Relaxed surfaces of Th3As6Y4Te2K (P63/mmc)

Miller indices refer to the conventional cell with roughly a = 4.2 Å, c = 57.9 Å. A slab's termination, or an adsorbate's site, needn't be the most stable one. Unless it was free, the lattice is the bulk crystal's, which may come from another functional.

A (0001) slab with K2Te4Y2 beyond the crystal's formula (24 As, 6 K, 12 Te, 12 Th and 18 Y atoms), relaxed in r2SCAN:
72
Lattice="4.2343 0 0 0 7.334 0 0 0 81.9567" pbc="T T F"
Y 0 7.182 8.381
Te 2.117 1.614 9.152
Te 0 4.846 9.772
K 0 2.412 12.062
K 2.117 6.134 12.1
Te 2.117 1.227 14.522
Te 0 4.879 14.54
Y 2.117 3.667 16.358
Y 0 7.327 16.35
As 0 2.438 18.001
As 2.117 6.111 18
Y 2.117 1.219 19.622
Y 0 4.886 19.623
As 2.117 3.664 21.294
As 0 7.33 21.296
Th 0 2.441 23.052
Th 2.117 6.108 23.052
As 2.117 1.217 24.776
As 0 4.884 24.776
Th 2.117 3.662 26.528
Th 0 7.329 26.527
As 0 2.439 28.279
As 2.117 6.106 28.279
Th 2.117 1.215 30.003
Th 0 4.882 30.003
As 2.117 3.66 31.76
As 0 7.327 31.76
Y 0 2.438 33.433
Y 2.117 6.105 33.433
As 2.117 1.215 35.055
As 0 4.882 35.055
Y 2.117 3.66 36.702
Y 0 7.327 36.702
Te 0 2.437 38.524
Te 2.117 6.104 38.524
K 2.117 1.215 40.978
K 0 4.882 40.978
Te 0 2.437 43.432
Te 2.117 6.104 43.432
Y 2.117 3.66 45.255
Y 0 7.327 45.255
As 2.117 1.215 46.902
As 0 4.882 46.902
Y 0 2.438 48.524
Y 2.117 6.105 48.524
As 2.117 3.66 50.197
As 0 7.327 50.197
Th 2.117 1.215 51.954
Th 0 4.882 51.954
As 0 2.439 53.678
As 2.117 6.106 53.678
Th 2.117 3.662 55.429
Th 0 7.329 55.429
As 2.117 1.217 57.181
As 0 4.884 57.181
Th 0 2.441 58.905
Th 2.117 6.108 58.905
As 2.117 3.664 60.662
As 0 7.33 60.661
Y 2.117 1.219 62.334
Y 0 4.886 62.334
As 0 2.438 63.956
As 2.117 6.111 63.957
Y 2.117 3.667 65.598
Y 0 7.327 65.606
Te 2.117 1.227 67.435
Te 0 4.879 67.416
K 0 2.412 69.895
K 2.117 6.134 69.856
Te 0 4.846 72.185
Te 2.117 1.614 72.805
Y 0 7.182 73.575

A (0001) slab with K2Te4 beyond the crystal's formula (24 As, 6 K, 12 Te, 12 Th and 16 Y atoms), relaxed in r2SCAN:
70
Lattice="4.2343 0 0 0 7.334 0 0 0 78.3115" pbc="T T F"
Te 2.1 3.536 7.694
Te 2.099 6.202 7.659
K 4.213 4.866 10.209
K 2.092 1.19 10.286
Te 4.209 2.409 12.722
Te 2.092 6.072 12.733
Y 2.092 3.63 14.537
Y 4.209 7.296 14.537
As 2.092 1.186 16.198
As 4.21 4.85 16.196
Y 4.21 2.407 17.81
Y 2.093 6.074 17.81
As 2.094 3.63 19.49
As 4.211 7.296 19.488
Th 2.095 1.184 21.244
Th 4.212 4.851 21.245
As 4.213 2.408 22.966
As 2.096 6.075 22.966
Th 2.097 3.631 24.716
Th 4.214 7.298 24.716
As 2.098 1.186 26.467
As 4.215 4.853 26.467
Th 4.216 2.41 28.189
Th 2.099 6.077 28.189
As 2.1 3.632 29.945
As 4.217 7.299 29.945
Y 2.102 1.187 31.616
Y 4.219 4.854 31.616
As 4.22 2.41 33.237
As 2.103 6.077 33.238
Y 2.105 3.632 34.883
Y 4.222 7.299 34.883
Te 2.106 1.188 36.705
Te 4.224 4.855 36.705
K 0 2.41 39.156
K 2.117 6.077 39.156
Te 2.128 1.188 41.607
Te 0.011 4.855 41.607
Y 2.129 3.632 43.428
Y 0.012 7.299 43.428
As 0.014 2.41 45.074
As 2.131 6.077 45.074
Y 2.133 1.187 46.696
Y 0.016 4.854 46.696
As 2.134 3.632 48.367
As 0.017 7.299 48.367
Th 0.018 2.41 50.122
Th 2.135 6.077 50.122
As 2.136 1.186 51.845
As 0.019 4.853 51.845
Th 2.137 3.631 53.596
Th 0.02 7.298 53.596
As 0.021 2.408 55.346
As 2.138 6.075 55.346
Th 2.139 1.184 57.067
Th 0.022 4.851 57.067
As 2.14 3.629 58.823
As 0.023 7.297 58.822
Y 0.024 2.407 60.502
Y 2.141 6.074 60.502
As 2.142 1.183 62.115
As 0.025 4.853 62.114
Y 2.142 3.629 63.775
Y 0.025 7.297 63.774
Te 0.025 2.405 65.579
Te 2.142 6.076 65.59
K 0.025 4.857 68.025
K 2.138 1.199 68.102
Te 0.017 7.203 70.618
Te 0.018 2.535 70.653

A (0001) slab with Te4 beyond the crystal's formula (24 As, 4 K, 12 Te, 12 Th and 16 Y atoms), relaxed in r2SCAN:
68
Lattice="4.2343 0 0 0 7.334 0 0 0 78.3115" pbc="T T F"
Te 2.117 0.008 7.93
Te 0 6.351 9.525
K 0 2.437 10.257
Te 2.117 1.197 12.706
Te 0 4.893 12.716
Y 0 0.003 14.499
Y 2.117 3.655 14.483
As 0 2.441 16.192
As 2.117 6.107 16.186
Y 2.117 1.219 17.778
Y 0 4.885 17.777
As 2.117 3.664 19.481
As 0 7.33 19.482
Th 0 2.441 21.236
Th 2.117 6.109 21.235
As 2.117 1.218 22.957
As 0 4.885 22.957
Th 2.117 3.662 24.708
Th 0 7.33 24.708
As 0 2.44 26.461
As 2.117 6.107 26.461
Th 2.117 1.216 28.185
Th 0 4.883 28.185
As 2.117 3.661 29.94
As 0 7.328 29.94
Y 0 2.439 31.612
Y 2.117 6.106 31.612
As 2.117 1.216 33.234
As 0 4.883 33.234
Y 2.117 3.661 34.88
Y 0 7.328 34.88
Te 0 2.438 36.703
Te 2.117 6.106 36.703
K 2.117 1.216 39.156
K 0 4.883 39.156
Te 0 2.439 41.609
Te 2.117 6.105 41.609
Y 2.117 3.661 43.431
Y 0 7.328 43.431
As 2.117 1.216 45.078
As 0 4.883 45.078
Y 0 2.439 46.7
Y 2.117 6.106 46.7
As 2.117 3.661 48.371
As 0 7.328 48.371
Th 2.117 1.216 50.127
Th 0 4.883 50.127
As 0 2.44 51.851
As 2.117 6.107 51.85
Th 2.117 3.662 53.604
Th 0 7.329 53.603
As 2.117 1.218 55.355
As 0 4.885 55.355
Th 0 2.442 57.076
Th 2.117 6.108 57.075
As 2.117 3.663 58.829
As 0 7.331 58.83
Y 2.117 1.218 60.535
Y 0 4.886 60.534
As 0 2.44 62.125
As 2.117 6.108 62.119
Y 2.117 3.67 63.813
Y 0 7.322 63.829
Te 2.117 1.226 65.596
Te 0 4.864 65.606
K 2.117 6.104 68.055
Te 2.117 2.684 68.786
Te 0 3.675 70.381

A (0001) slab (24 As, 4 K, 8 Te, 12 Th and 16 Y atoms), relaxed in r2SCAN:
64
Lattice="4.2343 0 0 0 7.334 0 0 0 73.4044" pbc="T T F"
K 2.117 6.115 8.23
Te 2.117 1.289 10.243
Te 0 4.824 10.281
Y 0 0.018 12.052
Y 2.117 3.65 12.124
As 0 2.439 13.745
As 2.117 6.118 13.725
Y 2.117 1.214 15.362
Y 0 4.898 15.353
As 0 0 17.03
As 2.117 3.668 17.028
Th 0 2.446 18.785
Th 2.117 6.112 18.787
As 2.117 1.223 20.509
As 0 4.889 20.51
Th 0 0 22.262
Th 2.117 3.667 22.261
As 0 2.445 24.013
As 2.117 6.111 24.013
Th 2.117 1.222 25.736
Th 0 4.888 25.737
As 0 0 27.492
As 2.117 3.666 27.493
Y 0 2.443 29.165
Y 2.117 6.112 29.163
As 2.117 1.221 30.787
As 0 4.89 30.784
Y 2.117 3.667 32.429
Y 0 7.333 32.433
Te 0 2.447 34.252
Te 2.117 6.108 34.255
K 2.117 1.222 36.696
K 0 4.889 36.708
Te 0 2.441 39.149
Te 2.117 6.114 39.152
Y 0 0 40.975
Y 2.117 3.666 40.971
As 2.117 1.223 42.62
As 0 4.888 42.618
Y 0 2.445 44.241
Y 2.117 6.11 44.24
As 2.117 3.667 45.912
As 0 7.333 45.911
Th 2.117 1.221 47.668
Th 0 4.889 47.669
As 0 2.444 49.391
As 2.117 6.112 49.392
Th 0 0 51.143
Th 2.117 3.667 51.143
As 2.117 1.222 52.894
As 0 4.89 52.895
Th 0 2.445 54.618
Th 2.117 6.113 54.619
As 0 0.001 56.377
As 2.117 3.667 56.374
Y 0 4.881 58.042
Y 2.117 1.231 58.051
As 0 2.451 59.679
As 2.117 6.106 59.66
Y 0 7.317 61.281
Y 2.117 3.685 61.352
Te 2.117 1.157 63.124
Te 0 4.956 63.162
K 0 2.448 65.175

A (0001) slab with K beyond the crystal's formula (12 As, 3 K, 4 Te, 6 Th and 8 Y atoms), relaxed in r2SCAN:
33
Lattice="4.2343 0 0 -2.1172 3.667 0 0 0 73.4044" pbc="T T F"
K 2.117 1.222 8.006
Te 0 2.445 10.27
Y 0 0 12.148
As 2.117 1.222 13.729
Y 0 2.445 15.378
As 0 0 17.02
Th 2.117 1.222 18.771
As 0 2.445 20.501
Th 0 0 22.254
As 2.117 1.222 24.001
Th 0 2.445 25.722
As 0 0 27.481
Y 2.117 1.222 29.154
As 0 2.445 30.776
Y 0 0 32.422
Te 2.117 1.222 34.246
K 0 2.445 36.702
Te 2.117 1.222 39.158
Y 0 0 40.982
As 0 2.445 42.628
Y 2.117 1.222 44.25
As 0 0 45.923
Th 0 2.445 47.682
As 2.117 1.222 49.403
Th 0 0 51.15
As 0 2.445 52.904
Th 2.117 1.222 54.633
As 0 0 56.384
Y 0 2.445 58.026
As 2.117 1.222 59.675
Y 0 0 61.257
Te 0 2.445 63.135
K 2.117 1.222 65.399

A (0001) slab with As6Te2Th3Y4 beyond the crystal's formula (18 As, 2 K, 6 Te, 9 Th and 12 Y atoms), relaxed in r2SCAN:
47
Lattice="4.2343 0 0 -2.1172 3.667 0 0 0 97.3896" pbc="T T F"
Te 2.117 1.222 7.79
Y 0 0 9.496
As 0 2.445 11.297
Y 2.117 1.222 12.8
As 0 0 14.583
Th 0 2.445 16.304
As 2.117 1.222 18.035
Th 0 0 19.798
As 0 2.445 21.548
Th 2.117 1.222 23.269
As 0 0 25.026
Y 0 2.445 26.697
As 2.117 1.222 28.32
Y 0 0 29.965
Te 0 2.445 31.788
K 2.117 1.222 34.244
Te 0 2.445 36.699
Y 0 0 38.522
As 2.117 1.222 40.168
Y 0 2.445 41.791
As 0 0 43.462
Th 2.117 1.222 45.221
As 0 2.445 46.943
Th 0 0 48.695
As 2.117 1.222 50.446
Th 0 2.445 52.169
As 0 0 53.927
Y 2.117 1.222 55.598
As 0 2.445 57.222
Y 0 0 58.868
Te 2.117 1.222 60.691
K 0 2.445 63.146
Te 2.117 1.222 65.601
Y 0 0 67.424
As 0 2.445 69.07
Y 2.117 1.222 70.692
As 0 0 72.364
Th 0 2.445 74.12
As 2.117 1.222 75.841
Th 0 0 77.591
As 0 2.445 79.354
Th 2.117 1.222 81.085
As 0 0 82.807
Y 0 2.445 84.589
As 2.117 1.222 86.092
Y 0 0 87.894
Te 0 2.445 89.6
